Relaxed structures from a DFT study of SiH3SiH2SiH2 adsorbed on Ni/Si-terminated NiSi(111) precovered with 1.9 (Cp) per nm²

They can include metastable forms and reference structures, such as a clean host or a free molecule. Learned potentials proposed many of the starting structures, and made any amorphous part.

A slab (C15H22Ni56Si67), relaxed in rev-vdW-DF2 with the first 68 atoms held:
160
Lattice="12.7812 0 0 -2.3901 12.0786 0 0 0 27.5" pbc="T T F"
Si 12.391 1.375 6
Si 5.402 4.395 6
Si 11.195 7.415 6
Si 4.207 10.434 6
Ni 7.761 0.351 6.214
Ni 0.773 3.371 6.214
Ni 6.566 6.391 6.214
Ni -0.422 9.41 6.214
Si 2.795 2.331 6.349
Si 8.588 5.351 6.349
Si 1.6 8.37 6.349
Si 7.393 11.39 6.349
Si 8.068 2.721 6.425
Si 1.08 5.741 6.425
Si 6.873 8.76 6.425
Si -0.115 11.78 6.425
Ni 10.09 1.681 6.56
Ni 3.102 4.701 6.56
Ni 8.895 7.721 6.56
Ni 1.907 10.74 6.56
Si 5.46 0.657 6.774
Si 11.253 3.677 6.774
Si 4.265 6.697 6.774
Si 10.058 9.716 6.774
Ni 4.741 2.824 7.511
Ni 10.534 5.844 7.511
Ni 3.546 8.863 7.511
Ni 9.339 11.883 7.511
Ni 1.213 1.257 7.78
Ni 7.007 4.277 7.78
Ni 0.018 7.296 7.78
Ni 5.811 10.316 7.78
Si 7.483 0.404 8.517
Si 0.494 3.424 8.517
Si 6.288 6.443 8.517
Si -0.701 9.463 8.517
Ni 8.646 2.4 8.731
Ni 1.658 5.42 8.731
Ni 7.451 8.439 8.731
Ni 0.463 11.459 8.731
Si 10.668 1.36 8.866
Si 3.16 1.75 8.942
Si 3.68 4.379 8.866
Si 8.953 4.77 8.942
Si 9.473 7.399 8.866
Si 1.965 7.789 8.942
Si 2.485 10.419 8.866
Si 7.758 10.809 8.942
Ni 5.182 0.71 9.077
Ni 10.975 3.73 9.077
Ni 3.987 6.749 9.077
Ni 9.78 9.769 9.077
Si 6.345 2.706 9.291
Si -0.643 5.725 9.291
Si 5.15 8.745 9.291
Si -1.838 11.765 9.291
Ni -0.167 1.853 10.028
Ni 5.627 4.873 10.028
Ni -1.362 7.892 10.028
Ni 4.432 10.912 10.028
Ni 9.087 0.286 10.296
Ni 2.099 3.305 10.296
Ni 7.892 6.325 10.296
Ni 0.903 9.345 10.296
Si 8.368 2.453 11.033
Si 1.38 5.472 11.033
Si 7.173 8.492 11.033
Si 0.185 11.512 11.033
Ni 9.521 4.464 11.245
Ni 3.734 1.45 11.254
Ni 2.56 7.493 11.264
Ni 8.329 10.513 11.275
Si 5.745 0.39 11.392
Si 11.045 0.771 11.417
Si 11.545 3.414 11.375
Si 4.593 6.422 11.395
Si 9.847 6.809 11.448
Si 10.338 9.433 11.412
Si 2.847 9.857 11.417
Si 4.063 3.787 11.463
Ni 6.086 2.733 11.582
Ni -0.9 5.748 11.569
Ni 4.866 8.768 11.56
Ni -2.103 11.78 11.567
Si 0.277 7.753 11.725
Si 1.462 1.725 11.813
Si 7.232 4.765 11.842
Si 6.057 10.763 11.853
Ni 7.655 0.874 12.609
Ni 0.665 3.912 12.614
Ni 6.525 6.936 12.607
Ni -0.544 9.947 12.598
Ni 9.93 2.331 12.765
Ni 2.965 5.384 12.781
Ni 8.772 8.388 12.818
Ni 1.726 11.396 12.801
Ni 11.595 0.384 13.617
Si 3.443 1.41 13.642
Si 9.242 4.391 13.612
Si 2.175 7.413 13.649
Ni 3.299 9.457 13.61
Ni 4.639 3.445 13.693
Ni 10.461 6.396 13.658
Si 8.023 10.434 13.673
Si 11.813 2.736 13.935
Si 4.874 5.858 13.937
Ni -0.111 7.711 13.874
Si 5.281 8.415 13.924
Si 3.643 11.773 13.928
Ni 1.108 1.743 14.033
Si 6.815 2.522 14.047
Si -1.396 11.594 13.986
Ni 6.903 4.781 14.119
Si -0.177 5.51 14.072
Si 10.653 8.72 14.056
Ni 5.689 10.674 14.103
Si 9.383 0.658 14.189
Si 2.406 3.725 14.198
Si 8.273 6.718 14.226
Si 1.096 9.712 14.241
C 6.213 0.35 15.736
C 7.168 1.576 15.739
C -1.087 10.762 15.722
C 12.019 3.365 15.756
C 0.187 4.599 15.769
H 6.729 4.649 15.798
C 10.767 9.523 15.837
C 8.604 0.983 15.912
C 1.631 4.022 15.931
C 0.347 10.197 15.972
C 0.103 2.21 16.186
H 9.765 9.763 16.225
C 4.666 11.273 16.21
H 5.267 0.506 16.275
C 1.421 2.571 16.282
H 11.083 3.5 16.319
Si 7.545 5.947 16.278
C 5.988 11.622 16.3
H 12.475 1.238 16.463
H 4.249 10.311 16.51
H 1.006 10.921 16.479
H -1.327 11.492 16.518
H 9.237 1.555 16.608
H 2.222 1.926 16.65
H 6.939 2.26 16.576
H 2.263 4.586 16.633
H -0.048 5.281 16.604
C -1.214 8.566 16.672
H 6.78 10.982 16.691
C 0.08 8.939 16.751
H 5.045 7.862 16.966
H 8.644 5.315 17.085
H 11.151 7.643 17.08
H 0.871 8.368 17.243
Si 6.119 7.135 17.713
H 8.158 9.571 17.885
H 5.462 6.223 18.707
Si 7.473 8.67 18.863
H 8.528 7.942 19.63
H 6.692 9.521 19.812

A slab (C15H22Ni56Si67), relaxed in rev-vdW-DF2 with the first 68 atoms held:
160
Lattice="12.7812 0 0 -2.3901 12.0786 0 0 0 27.5" pbc="T T F"
Si 12.391 1.375 6
Si 5.402 4.395 6
Si 11.195 7.415 6
Si 4.207 10.434 6
Ni 7.761 0.351 6.214
Ni 0.773 3.371 6.214
Ni 6.566 6.391 6.214
Ni -0.422 9.41 6.214
Si 2.795 2.331 6.349
Si 8.588 5.351 6.349
Si 1.6 8.37 6.349
Si 7.393 11.39 6.349
Si 8.068 2.721 6.425
Si 1.08 5.741 6.425
Si 6.873 8.76 6.425
Si -0.115 11.78 6.425
Ni 10.09 1.681 6.56
Ni 3.102 4.701 6.56
Ni 8.895 7.721 6.56
Ni 1.907 10.74 6.56
Si 5.46 0.657 6.774
Si 11.253 3.677 6.774
Si 4.265 6.697 6.774
Si 10.058 9.716 6.774
Ni 4.741 2.824 7.511
Ni 10.534 5.844 7.511
Ni 3.546 8.863 7.511
Ni 9.339 11.883 7.511
Ni 1.213 1.257 7.78
Ni 7.007 4.277 7.78
Ni 0.018 7.296 7.78
Ni 5.811 10.316 7.78
Si 7.483 0.404 8.517
Si 0.494 3.424 8.517
Si 6.288 6.443 8.517
Si -0.701 9.463 8.517
Ni 8.646 2.4 8.731
Ni 1.658 5.42 8.731
Ni 7.451 8.439 8.731
Ni 0.463 11.459 8.731
Si 10.668 1.36 8.866
Si 3.16 1.75 8.942
Si 3.68 4.379 8.866
Si 8.953 4.77 8.942
Si 9.473 7.399 8.866
Si 1.965 7.789 8.942
Si 2.485 10.419 8.866
Si 7.758 10.809 8.942
Ni 5.182 0.71 9.077
Ni 10.975 3.73 9.077
Ni 3.987 6.749 9.077
Ni 9.78 9.769 9.077
Si 6.345 2.706 9.291
Si -0.643 5.725 9.291
Si 5.15 8.745 9.291
Si -1.838 11.765 9.291
Ni -0.167 1.853 10.028
Ni 5.627 4.873 10.028
Ni -1.362 7.892 10.028
Ni 4.432 10.912 10.028
Ni 9.087 0.286 10.296
Ni 2.099 3.305 10.296
Ni 7.892 6.325 10.296
Ni 0.903 9.345 10.296
Si 8.368 2.453 11.033
Si 1.38 5.472 11.033
Si 7.173 8.492 11.033
Si 0.185 11.512 11.033
Ni 3.729 1.449 11.251
Ni 9.529 4.472 11.271
Ni 2.556 7.493 11.273
Ni 8.33 10.51 11.268
Si 5.745 0.401 11.389
Si 11.045 0.767 11.418
Si 11.537 3.404 11.384
Si 4.583 6.408 11.414
Si 10.323 9.42 11.421
Si 2.847 9.859 11.406
Si 4.063 3.785 11.494
Si 9.847 6.803 11.455
Ni 6.092 2.745 11.606
Ni -0.902 5.743 11.571
Ni 4.861 8.765 11.551
Ni -2.102 11.773 11.565
Si 0.271 7.749 11.732
Si 1.459 1.724 11.816
Si 7.239 4.756 11.758
Si 6.06 10.755 11.848
Ni 7.656 0.861 12.609
Ni 0.655 3.907 12.614
Ni 6.514 6.927 12.569
Ni -0.55 9.935 12.591
Ni 9.92 2.319 12.774
Ni 2.976 5.394 12.798
Ni 8.756 8.337 12.824
Ni 1.724 11.395 12.79
Ni 11.597 0.357 13.61
Si 3.438 1.41 13.639
Ni 3.292 9.444 13.59
Ni 4.636 3.44 13.733
Si 9.175 4.36 13.67
Ni 10.409 6.369 13.662
Si 2.162 7.402 13.655
Si 8.021 10.395 13.664
Si 11.804 2.712 13.938
Ni 6.858 4.724 13.927
Ni -0.126 7.698 13.883
Si 5.265 8.378 13.903
Si 3.644 11.76 13.914
Ni 1.105 1.734 14.035
Si 4.905 5.854 14.024
Si 10.627 8.698 14.048
Si -1.386 11.584 13.983
Si 6.851 2.508 14.093
Si -0.229 5.493 14.076
Ni 5.679 10.639 14.094
Si 9.388 0.619 14.181
Si 2.397 3.735 14.201
Si 1.1 9.705 14.221
Si 8.174 6.628 14.272
C 6.223 0.296 15.731
C -1.071 10.742 15.714
C 7.191 1.51 15.756
C 12.005 3.337 15.758
C 0.16 4.58 15.77
C 10.785 9.501 15.828
C 8.622 0.904 15.912
C 1.609 4.019 15.929
C 0.366 10.183 15.952
C 0.102 2.188 16.179
H 9.795 9.734 16.247
C 4.668 11.2 16.176
H 5.284 0.453 16.282
C 1.418 2.564 16.273
H 11.07 3.458 16.324
C 5.996 11.534 16.269
H 12.485 1.213 16.461
Si 7.687 7.034 16.542
H 4.242 10.241 16.475
H 1.024 10.901 16.469
H -1.311 11.469 16.512
H 9.256 1.458 16.622
H 2.227 1.931 16.645
H 6.972 2.169 16.611
H 2.233 4.586 16.634
H -0.079 5.258 16.607
C -1.178 8.525 16.622
H 6.387 7.778 16.681
C 0.115 8.904 16.7
H 6.777 10.88 16.662
H 4.866 3.242 16.898
H 11.195 7.593 17.016
H 8.358 3.974 17.242
H 8.727 7.891 17.206
H 0.913 8.326 17.172
H 4.317 5.519 17.505
Si 5.2 4.356 17.837
Si 7.455 5.048 17.771
H 4.856 3.909 19.226
H 7.864 5.281 19.198

A slab (C15H22Ni56Si67), relaxed in rev-vdW-DF2 with the first 68 atoms held:
160
Lattice="12.7812 0 0 -2.3901 12.0786 0 0 0 27.5" pbc="T T F"
Si 12.391 1.375 6
Si 5.402 4.395 6
Si 11.195 7.415 6
Si 4.207 10.434 6
Ni 7.761 0.351 6.214
Ni 0.773 3.371 6.214
Ni 6.566 6.391 6.214
Ni -0.422 9.41 6.214
Si 2.795 2.331 6.349
Si 8.588 5.351 6.349
Si 1.6 8.37 6.349
Si 7.393 11.39 6.349
Si 8.068 2.721 6.425
Si 1.08 5.741 6.425
Si 6.873 8.76 6.425
Si -0.115 11.78 6.425
Ni 10.09 1.681 6.56
Ni 3.102 4.701 6.56
Ni 8.895 7.721 6.56
Ni 1.907 10.74 6.56
Si 5.46 0.657 6.774
Si 11.253 3.677 6.774
Si 4.265 6.697 6.774
Si 10.058 9.716 6.774
Ni 4.741 2.824 7.511
Ni 10.534 5.844 7.511
Ni 3.546 8.863 7.511
Ni 9.339 11.883 7.511
Ni 1.213 1.257 7.78
Ni 7.007 4.277 7.78
Ni 0.018 7.296 7.78
Ni 5.811 10.316 7.78
Si 7.483 0.404 8.517
Si 0.494 3.424 8.517
Si 6.288 6.443 8.517
Si -0.701 9.463 8.517
Ni 8.646 2.4 8.731
Ni 1.658 5.42 8.731
Ni 7.451 8.439 8.731
Ni 0.463 11.459 8.731
Si 10.668 1.36 8.866
Si 3.16 1.75 8.942
Si 3.68 4.379 8.866
Si 8.953 4.77 8.942
Si 9.473 7.399 8.866
Si 1.965 7.789 8.942
Si 2.485 10.419 8.866
Si 7.758 10.809 8.942
Ni 5.182 0.71 9.077
Ni 10.975 3.73 9.077
Ni 3.987 6.749 9.077
Ni 9.78 9.769 9.077
Si 6.345 2.706 9.291
Si -0.643 5.725 9.291
Si 5.15 8.745 9.291
Si -1.838 11.765 9.291
Ni -0.167 1.853 10.028
Ni 5.627 4.873 10.028
Ni -1.362 7.892 10.028
Ni 4.432 10.912 10.028
Ni 9.087 0.286 10.296
Ni 2.099 3.305 10.296
Ni 7.892 6.325 10.296
Ni 0.903 9.345 10.296
Si 8.368 2.453 11.033
Si 1.38 5.472 11.033
Si 7.173 8.492 11.033
Si 0.185 11.512 11.033
Ni 3.729 1.449 11.253
Ni 9.529 4.471 11.269
Ni 2.554 7.494 11.271
Ni 8.33 10.51 11.268
Si 5.745 0.399 11.391
Si 11.045 0.767 11.419
Si 11.537 3.404 11.384
Si 4.578 6.409 11.408
Si 10.322 9.419 11.422
Si 2.848 9.857 11.412
Si 4.063 3.784 11.492
Si 9.846 6.804 11.456
Ni 6.092 2.743 11.604
Ni -0.903 5.744 11.573
Ni 4.864 8.767 11.554
Ni -2.103 11.773 11.564
Si 0.271 7.75 11.733
Si 1.458 1.724 11.816
Si 7.243 4.752 11.753
Si 6.06 10.756 11.851
Ni 7.656 0.861 12.61
Ni 0.654 3.908 12.614
Ni 6.511 6.924 12.559
Ni -0.551 9.936 12.592
Ni 9.92 2.32 12.774
Ni 2.972 5.393 12.794
Ni 8.753 8.335 12.824
Ni 1.725 11.393 12.795
Ni 11.599 0.359 13.611
Si 3.436 1.407 13.642
Ni 3.299 9.444 13.597
Ni 4.635 3.434 13.729
Si 9.177 4.363 13.669
Ni 10.399 6.376 13.667
Si 2.165 7.403 13.657
Si 8.023 10.397 13.664
Si 11.804 2.712 13.939
Ni 6.86 4.716 13.917
Ni -0.129 7.699 13.882
Si 5.284 8.381 13.909
Si 3.644 11.763 13.923
Ni 1.105 1.736 14.036
Si 4.905 5.844 13.997
Si 10.623 8.702 14.049
Si -1.383 11.586 13.985
Si 6.851 2.503 14.091
Si -0.236 5.495 14.074
Ni 5.682 10.643 14.098
Si 9.389 0.621 14.183
Si 2.396 3.736 14.199
Si 1.1 9.702 14.225
Si 8.145 6.627 14.272
C 6.225 0.309 15.74
C -1.072 10.742 15.715
C 7.195 1.524 15.761
C 12.007 3.34 15.758
C 0.159 4.585 15.768
C 10.776 9.507 15.828
C 8.626 0.914 15.915
C 1.61 4.027 15.928
C 0.361 10.175 15.956
C 0.107 2.194 16.182
H 9.785 9.744 16.242
C 4.669 11.214 16.188
H 5.285 0.467 16.289
C 1.422 2.574 16.277
H 11.073 3.461 16.326
C 5.998 11.545 16.276
H 12.493 1.218 16.466
H 4.242 10.256 16.488
H 1.021 10.888 16.477
H -1.309 11.47 16.514
H 9.264 1.465 16.623
H 2.232 1.943 16.649
H 6.979 2.19 16.613
H 2.232 4.599 16.633
H -0.082 5.263 16.604
Si 7.713 7.038 16.562
C -1.196 8.528 16.629
C 0.1 8.897 16.705
H 6.779 10.89 16.667
H 4.741 3.563 16.771
H 4.464 7.253 16.904
H 8.022 8.474 16.905
H 11.169 7.6 17.027
H 0.894 8.316 17.18
H 8.691 6.217 17.36
Si 5.628 6.59 17.578
Si 5.152 4.326 17.991
H 6.364 3.665 18.571
H 5.726 7.205 18.95
H 4.049 4.221 18.999

A slab (C15H22Ni56Si67), relaxed in rev-vdW-DF2 with the first 68 atoms held:
160
Lattice="12.7812 0 0 -2.3901 12.0786 0 0 0 27.5" pbc="T T F"
Si 12.391 1.375 6
Si 5.402 4.395 6
Si 11.195 7.415 6
Si 4.207 10.434 6
Ni 7.761 0.351 6.214
Ni 0.773 3.371 6.214
Ni 6.566 6.391 6.214
Ni -0.422 9.41 6.214
Si 2.795 2.331 6.349
Si 8.588 5.351 6.349
Si 1.6 8.37 6.349
Si 7.393 11.39 6.349
Si 8.068 2.721 6.425
Si 1.08 5.741 6.425
Si 6.873 8.76 6.425
Si -0.115 11.78 6.425
Ni 10.09 1.681 6.56
Ni 3.102 4.701 6.56
Ni 8.895 7.721 6.56
Ni 1.907 10.74 6.56
Si 5.46 0.657 6.774
Si 11.253 3.677 6.774
Si 4.265 6.697 6.774
Si 10.058 9.716 6.774
Ni 4.741 2.824 7.511
Ni 10.534 5.844 7.511
Ni 3.546 8.863 7.511
Ni 9.339 11.883 7.511
Ni 1.213 1.257 7.78
Ni 7.007 4.277 7.78
Ni 0.018 7.296 7.78
Ni 5.811 10.316 7.78
Si 7.483 0.404 8.517
Si 0.494 3.424 8.517
Si 6.288 6.443 8.517
Si -0.701 9.463 8.517
Ni 8.646 2.4 8.731
Ni 1.658 5.42 8.731
Ni 7.451 8.439 8.731
Ni 0.463 11.459 8.731
Si 10.668 1.36 8.866
Si 3.16 1.75 8.942
Si 3.68 4.379 8.866
Si 8.953 4.77 8.942
Si 9.473 7.399 8.866
Si 1.965 7.789 8.942
Si 2.485 10.419 8.866
Si 7.758 10.809 8.942
Ni 5.182 0.71 9.077
Ni 10.975 3.73 9.077
Ni 3.987 6.749 9.077
Ni 9.78 9.769 9.077
Si 6.345 2.706 9.291
Si -0.643 5.725 9.291
Si 5.15 8.745 9.291
Si -1.838 11.765 9.291
Ni -0.167 1.853 10.028
Ni 5.627 4.873 10.028
Ni -1.362 7.892 10.028
Ni 4.432 10.912 10.028
Ni 9.087 0.286 10.296
Ni 2.099 3.305 10.296
Ni 7.892 6.325 10.296
Ni 0.903 9.345 10.296
Si 8.368 2.453 11.033
Si 1.38 5.472 11.033
Si 7.173 8.492 11.033
Si 0.185 11.512 11.033
Ni 3.733 1.454 11.25
Ni 9.534 4.472 11.269
Ni 2.537 7.495 11.276
Ni 8.332 10.514 11.265
Si 5.762 0.414 11.377
Si 11.046 0.765 11.428
Si 11.54 3.4 11.387
Si 4.572 6.416 11.399
Si 9.851 6.801 11.432
Si 10.333 9.435 11.392
Si 2.852 9.86 11.398
Si 4.064 3.789 11.49
Ni 6.094 2.75 11.605
Ni -0.903 5.736 11.566
Ni 4.866 8.768 11.556
Ni -2.098 11.781 11.566
Si 1.463 1.723 11.82
Si 7.249 4.752 11.754
Si 0.247 7.762 11.82
Si 6.06 10.76 11.849
Ni 7.664 0.871 12.615
Ni 0.664 3.908 12.613
Ni 6.506 6.926 12.562
Ni -0.545 9.946 12.612
Ni 9.927 2.32 12.779
Ni 2.968 5.398 12.793
Ni 8.743 8.325 12.792
Ni 1.751 11.431 12.763
Ni 11.61 0.349 13.63
Si 3.447 1.416 13.645
Ni 10.412 6.382 13.634
Ni 3.326 9.465 13.585
Ni 4.641 3.443 13.73
Si 9.183 4.366 13.668
Si 2.198 7.429 13.652
Si 8.024 10.396 13.66
Si 11.819 2.707 13.935
Ni 6.865 4.723 13.92
Si 5.3 8.393 13.916
Si 10.613 8.746 13.939
Si 3.659 11.781 13.923
Ni 1.116 1.72 14.045
Si 4.903 5.84 13.979
Si -1.387 11.566 14.048
Si 6.845 2.511 14.096
Si -0.204 5.516 14.05
Ni -0.094 7.753 14.063
Ni 5.693 10.656 14.094
Si 9.394 0.63 14.194
Si 2.405 3.731 14.198
Si 1.162 9.791 14.192
Si 8.161 6.629 14.255
C 6.228 0.317 15.745
C 12.015 3.353 15.748
C 7.191 1.539 15.77
C 0.168 4.598 15.753
C 10.815 9.393 15.751
C -1.042 10.643 15.757
C 8.625 0.933 15.925
C 1.618 4.039 15.923
C 0.41 10.088 15.928
C 0.111 2.211 16.192
C -1.09 8.256 16.206
C 4.676 11.228 16.2
H 5.282 0.469 16.286
C 1.424 2.59 16.289
H 11.077 3.481 16.308
C 0.222 8.638 16.301
H 9.874 9.515 16.306
C 6.001 11.566 16.293
H 12.495 1.237 16.48
Si 7.716 7.102 16.531
H 11.292 7.286 16.504
H 4.253 10.267 16.494
H 9.263 1.489 16.628
H 6.968 2.209 16.619
H 2.245 4.615 16.619
H -0.073 5.272 16.595
H 1.032 10.669 16.626
H -1.288 11.315 16.597
H 2.233 1.96 16.665
H 4.517 6.488 16.735
H 1.032 8.012 16.679
H 6.784 10.912 16.681
H 7.76 8.584 16.804
H 8.829 6.517 17.363
Si 5.755 6.298 17.56
H 5.878 4.835 17.866
H 5.218 8.968 19.159
Si 5.457 7.538 19.533
H 4.286 7.071 20.338
H 6.673 7.487 20.402
